Relaxed surfaces of Ba2PbO4 (I4/mmm)

Miller indices refer to the conventional cell with roughly a = 4.3 Å, c = 13.3 Å. A slab's termination, or an adsorbate's site, needn't be the most stable one. Unless it was free, the lattice is the bulk crystal's, which may come from another functional.

A (001) slab with CO added as an adsorbate (8 Ba, 1 C, 17 O and 4 Pb atoms), relaxed in r2SCAN with the first 14 atoms held:
30
Lattice="4.3286 4.3286 0 -4.3286 4.3286 0 0 0 26.7474" pbc="T T F"
O 0 0 6.675
O 0 4.329 6.675
Ba -2.164 2.164 6.92
Ba 2.164 2.164 6.92
Pb 0 0 8.796
O 0 2.164 8.796
O -2.164 4.329 8.796
Pb 0 4.329 8.796
O 2.164 4.329 8.796
O 0 6.493 8.796
Ba -2.164 2.164 10.734
Ba 2.164 2.164 10.734
O 0 0 10.96
O 0 4.329 10.96
O 2.057 6.279 13.349
O -1.934 6.599 13.252
Ba 4.256 4.317 13.544
Ba 0.005 4.413 13.52
O 0.035 2.414 15.278
O -2.414 4.32 15.356
Pb -2.153 6.459 15.386
Pb 2.197 6.446 15.509
O -0.01 6.2 15.733
O 2.432 4.265 15.777
Ba -0.001 4.138 17.514
O -2.013 2.445 17.577
Ba 0.123 8.354 17.632
O 1.654 1.95 17.759
C -2.147 6.058 18.958
O -0.922 6.242 19.121

A (001) slab (8 Ba, 16 O and 4 Pb atoms), relaxed in r2SCAN with the first 14 atoms held:
28
Lattice="4.3286 4.3286 0 -4.3286 4.3286 0 0 0 26.7474" pbc="T T F"
O 0 0 6.675
O 0 4.329 6.675
Ba -2.164 2.164 6.92
Ba 2.164 2.164 6.92
Pb 0 0 8.796
O 0 2.164 8.796
O -2.164 4.329 8.796
Pb 0 4.329 8.796
O 2.164 4.329 8.796
O 0 6.493 8.796
Ba -2.164 2.164 10.734
Ba 2.164 2.164 10.734
O 0 0 10.96
O 0 4.329 10.96
O 2.268 2.358 13.307
O 1.971 6.382 13.307
Ba 0.066 4.344 13.514
Ba -0.018 8.591 13.514
O -0.023 1.982 15.279
O -1.985 4.349 15.276
Pb 2.137 2.191 15.463
Pb 2.135 6.517 15.463
O 1.927 4.349 15.667
O -0.023 6.728 15.664
Ba -0.041 0.192 17.383
Ba -0.196 4.368 17.383
O -1.904 2.329 17.568
O -2.328 6.226 17.568

A (001) slab (8 Ba, 16 O and 4 Pb atoms), relaxed in HSE06+D4 with the first 14 atoms held:
28
Lattice="4.3286 4.3286 0 -4.3286 4.3286 0 0 0 26.7474" pbc="T T F"
O 0 0 6.675
O 0 4.329 6.675
Ba -2.164 2.164 6.92
Ba 2.164 2.164 6.92
Pb 0 0 8.796
O 0 2.164 8.796
O -2.164 4.329 8.796
Pb 0 4.329 8.796
O 2.164 4.329 8.796
O 0 6.493 8.796
Ba -2.164 2.164 10.734
Ba 2.164 2.164 10.734
O 0 0 10.96
O 0 4.329 10.96
O 2.283 2.403 13.27
O 1.925 6.374 13.27
Ba 0.081 4.347 13.471
Ba -0.019 8.575 13.471
O -0.027 1.98 15.169
O -1.981 4.355 15.169
Pb 2.13 2.199 15.387
Pb 2.129 6.526 15.387
O 1.915 4.355 15.617
O -0.027 6.741 15.617
Ba -0.074 0.234 17.285
Ba -0.235 4.402 17.285
O -1.856 2.339 17.456
O -2.34 6.184 17.456

A (001) slab with CO added as an adsorbate (8 Ba, 1 C, 17 O and 4 Pb atoms), relaxed in HSE06+D4 with the first 14 atoms held:
30
Lattice="4.3286 4.3286 0 -4.3286 4.3286 0 0 0 26.7474" pbc="T T F"
O 0 0 6.675
O 0 4.329 6.675
Ba -2.164 2.164 6.92
Ba 2.164 2.164 6.92
Pb 0 0 8.796
O 0 2.164 8.796
O -2.164 4.329 8.796
Pb 0 4.329 8.796
O 2.164 4.329 8.796
O 0 6.493 8.796
Ba -2.164 2.164 10.734
Ba 2.164 2.164 10.734
O 0 0 10.96
O 0 4.329 10.96
O 2.259 6.211 13.199
O 1.975 2.328 13.315
Ba -0.051 0.052 13.513
Ba 0.098 4.33 13.478
O -1.982 4.285 15.115
Pb 2.129 6.488 15.298
O 0.005 6.666 15.271
Pb 2.106 2.131 15.412
O -0.082 1.951 15.645
O 1.917 4.362 15.653
Ba -0.207 4.337 17.381
O -1.922 6.326 17.434
O -2.367 2.746 17.595
Ba 3.997 4.192 17.571
C 1.546 6.505 18.727
O 1.889 5.316 18.911
